Relaxed point defects in CdSnI4 (P-3m1)

Each is one defect in a periodic cell, named by the atoms that it adds and removes. Nearby atoms may have rearranged, and its site needn't be the most stable one. Unless it was free, the lattice is the bulk crystal's, which may come from another functional.

One interstitial H atom (Cd9HI36Sn9, charge +1), relaxed in r2SCAN+rVV10:
55
Lattice="13.0183 0 0 6.5092 11.2742 0 0 0 13.9984" pbc="T T T"
Cd 4.328 0.011 0.019
Cd 13.003 7.534 0.017
Cd 15.144 11.268 0.001
I 8.625 2.516 1.694
I 4.302 2.56 1.654
I 15.196 6.234 1.653
I 6.492 6.269 1.65
I 10.814 6.266 1.687
I 8.642 10.023 1.687
I 12.988 10.026 1.696
I 17.322 9.995 1.688
I 12.91 2.458 1.865
H 11.965 1.921 3.312
I 10.869 1.291 4.894
I 10.846 8.795 5.037
I 2.188 1.264 5.063
I 6.496 1.265 5.064
I 4.341 5.035 5.063
I 8.683 5.04 5.066
I 13.017 5.055 5.068
I 6.512 8.788 5.061
I 15.176 8.797 5.058
Sn 0.034 0.009 7.031
Sn 4.336 0.03 6.963
Sn 8.649 0.007 7.037
Sn 2.187 3.787 7.019
Sn 6.51 3.784 6.995
Sn 10.86 3.821 7.04
Sn 8.677 7.538 6.955
Sn 13.027 7.535 6.957
Sn 17.359 7.536 6.995
I 4.345 2.521 8.929
I 8.688 2.53 8.943
I 13.031 2.533 8.945
I 6.531 6.297 8.902
I 10.873 6.268 8.925
I 15.175 6.289 8.925
I 17.357 10.048 8.942
I 8.665 10.069 8.921
I 13.101 10.097 8.896
I 4.444 5.09 12.175
I 6.49 1.276 12.315
I 8.684 5.05 12.266
I 6.526 8.772 12.255
I 10.864 8.799 12.303
I 15.181 8.767 12.315
I 2.107 1.309 12.393
I 10.85 1.27 12.374
I 13.019 4.954 12.403
Cd 2.401 3.908 13.81
Cd 6.523 3.783 13.965
Cd 10.721 3.798 13.994
Cd 8.678 7.536 13.979
Cd 17.365 7.539 13.968
Cd 6.464 11.162 13.974

One interstitial H atom (Cd9HI36Sn9, charge -1), loosely relaxed in r2SCAN+rVV10:
55
Lattice="13.0183 0 0 6.5092 11.2742 0 0 0 13.9984" pbc="T T T"
Cd 6.516 3.759 0.002
Cd 15.18 3.758 0.007
Cd 17.358 7.522 0.008
Cd 10.846 11.263 0.005
Cd 15.194 11.267 0.008
Cd 19.523 11.271 0.007
I 4.329 2.494 1.695
I 8.685 2.515 1.677
I 12.99 2.516 1.686
I 6.524 6.259 1.676
I 10.842 6.26 1.684
I 15.158 6.258 1.678
I 8.672 9.987 1.683
I 13.002 9.99 1.676
I 17.349 10.014 1.693
I 1.998 1.141 4.932
I 6.701 1.151 4.937
I 4.352 5.22 4.939
I 10.842 1.24 5.054
I 8.632 4.975 5.118
I 13.065 4.976 5.108
I 6.506 8.757 5.059
I 10.846 8.824 5.105
I 15.171 8.754 5.052
H 4.344 2.506 6.44
Sn 4.339 0.38 6.891
Sn 2.52 3.549 6.89
Sn 6.186 3.563 6.887
Sn 10.86 3.752 6.975
Sn 8.683 7.517 6.974
Sn 13.018 7.506 6.979
Sn 17.359 7.536 7.044
Sn 15.209 11.26 7.04
Sn 19.516 11.266 7.047
I 8.62 2.501 8.866
I 13.103 2.518 8.869
I 6.487 6.208 8.866
I 15.23 6.209 8.869
I 10.854 6.26 8.938
I 8.733 10.082 8.869
I 12.986 10.088 8.864
I 17.352 10.024 9.017
I 4.345 2.515 9.329
I 2.151 1.241 12.349
I 10.855 1.262 12.308
I 8.682 5.012 12.292
I 13.039 5.011 12.294
I 6.522 8.767 12.306
I 10.86 8.783 12.293
I 15.186 8.764 12.309
I 6.55 1.237 12.354
I 4.348 5.049 12.359
Cd 10.85 3.767 13.983
Cd 8.687 7.51 13.98
Cd 13.01 7.508 13.982

One interstitial H atom (Cd9HI36Sn9, atomic moments summing to 0.5 μB), loosely relaxed in r2SCAN+rVV10:
55
Lattice="13.0183 0 0 6.5092 11.2742 0 0 0 13.9984" pbc="T T T"
Cd 4.333 0.032 0.001
Cd 8.674 7.533 0.015
Cd 13.022 7.527 0.006
I 4.427 2.482 1.709
I 8.704 2.527 1.671
I 6.492 6.273 1.687
I 10.815 6.267 1.711
I 15.186 6.379 1.697
I 8.653 10.021 1.71
I 13.011 10.045 1.677
I 17.374 10.064 1.674
I 13.088 2.563 1.768
H 11.898 1.857 3.019
I 10.811 1.259 5.016
I 2.173 1.27 5.073
I 6.528 1.269 5.08
I 4.334 5.029 5.066
I 8.677 5.02 5.073
I 13.006 5.041 5.075
I 6.492 8.789 5.063
I 10.854 8.798 5.052
I 15.192 8.806 5.073
Sn 4.348 0.028 6.99
Sn 8.693 0.028 7.02
Sn 13.018 0.018 7.008
Sn 6.509 3.778 7.008
Sn 10.846 3.777 7.015
Sn 15.19 3.783 7.007
Sn 8.677 7.541 6.969
Sn 13.025 7.549 6.987
Sn 17.357 7.538 7.004
I 4.335 2.527 8.944
I 13.034 2.533 8.943
I 6.526 6.29 8.915
I 10.843 6.273 8.899
I 15.178 6.286 8.936
I 8.664 10.052 8.905
I 13.032 10.06 8.912
I 8.681 2.54 8.952
I 17.371 10.04 8.95
I 2.155 1.168 12.296
I 6.531 1.276 12.295
I 10.894 1.298 12.339
I 4.34 5.036 12.287
I 8.626 5.048 12.289
I 12.924 5.07 12.299
I 6.5 8.727 12.283
I 10.854 8.781 12.329
I 15.198 8.806 12.293
Cd 10.779 3.837 13.944
Cd 6.526 11.199 13.944
Cd 8.665 0.011 13.982
Cd 2.222 3.802 13.953
Cd 6.489 3.77 13.995
Cd 17.339 7.524 13.993
